Relaxed structures from a DFT study of atomic Cl adsorbed on GaAs(110), with one OH on each top Ga and one H on each top As

They can include metastable forms and reference structures, such as a clean host or a free molecule. Learned potentials proposed many of the starting structures, and made any amorphous part.

A slab (As30Ga30H24O12), relaxed in r2SCAN+rVV10 with the first 42 atoms held:
96
Lattice="11.9803 0 0 0 11.2952 0 0 0 29" pbc="T T F"
H 0.693 4.458 5.005
H 4.683 4.457 5.003
H 8.671 4.458 5
H 0.688 10.106 5.002
H 4.677 10.106 5
H 8.676 10.107 5.001
O 3.862 4.509 5.504
O 7.853 4.507 5.505
O 11.853 4.505 5.507
O 3.858 10.156 5.505
O 7.857 10.155 5.505
O 11.848 10.156 5.504
H 2.028 2.266 5.864
H 6.022 2.264 5.863
H 10.014 2.266 5.864
H 2.027 7.912 5.863
H 6.022 7.912 5.863
H 10.016 7.911 5.863
Ga 0.007 5.607 6.942
Ga 4 5.609 6.94
Ga 7.993 5.608 6.941
Ga 0.006 11.257 6.94
Ga 3.999 11.257 6.94
Ga 7.994 11.256 6.94
As 2.003 1.36 7.065
As 5.997 1.359 7.064
As 9.991 1.36 7.066
As 2.004 7.007 7.065
As 5.997 7.007 7.065
As 9.991 7.006 7.065
Ga 1.995 2.848 9.015
Ga 5.989 2.847 9.014
Ga 9.982 2.848 9.015
As 0 4.254 8.992
As 3.993 4.253 8.988
As 7.986 4.253 8.988
Ga 1.995 8.495 9.015
Ga 5.989 8.495 9.014
Ga 9.983 8.493 9.014
As -0.001 9.901 8.988
As 3.993 9.901 8.988
As 7.987 9.9 8.988
Ga 4 0.032 10.975
As 1.966 1.388 10.979
As 6.004 1.418 10.983
As 9.993 1.411 10.97
Ga 3.996 5.66 10.976
Ga 8.01 5.665 10.987
Ga 11.96 5.654 10.993
As 1.994 7.036 10.954
As 5.997 7.06 10.998
As 9.99 7.104 11.037
Ga 8.002 11.284 11.02
Ga 11.949 11.218 11.069
Ga 1.88 8.634 12.77
Ga 2.004 2.807 12.949
Ga 5.984 2.877 12.93
As 3.98 9.88 12.933
Ga 9.96 2.759 13.008
As 8.005 4.237 12.98
As 11.969 4.199 13.012
As 3.975 4.258 12.982
Ga 5.995 8.492 12.973
Ga 10.101 8.613 12.997
As 7.983 9.9 13.064
As 0.041 10.093 13.22
As 10.012 1.015 14.702
As 2.03 7.186 14.726
As 5.87 1.419 14.877
Ga 0.106 5.748 14.89
As 5.993 6.977 14.944
As 9.982 6.971 14.93
Ga 7.966 5.53 15.045
Ga 3.922 5.693 14.958
Ga 3.979 11.152 14.998
Ga 7.841 0.019 15.123
As 2.069 1.48 15.055
H 2.712 2.549 15.917
Ga 11.804 1.667 15.986
H 2 8.009 15.988
H 5.839 2.312 16.091
H 5.978 7.879 16.149
H 10.049 7.799 16.192
H 8.371 3.708 16.468
O 7.81 4.49 16.52
O 3.349 4.754 16.465
O 4.102 10.111 16.471
H 1.699 4.844 16.644
O 0.695 4.908 16.593
O 7.396 10.294 16.567
H 5.015 10.12 16.789
H 8.12 9.773 16.926
H 0.312 4.074 17.002
H 3.99 4.686 17.179
O 11.901 2.589 17.571
H 0.7 2.358 18.09
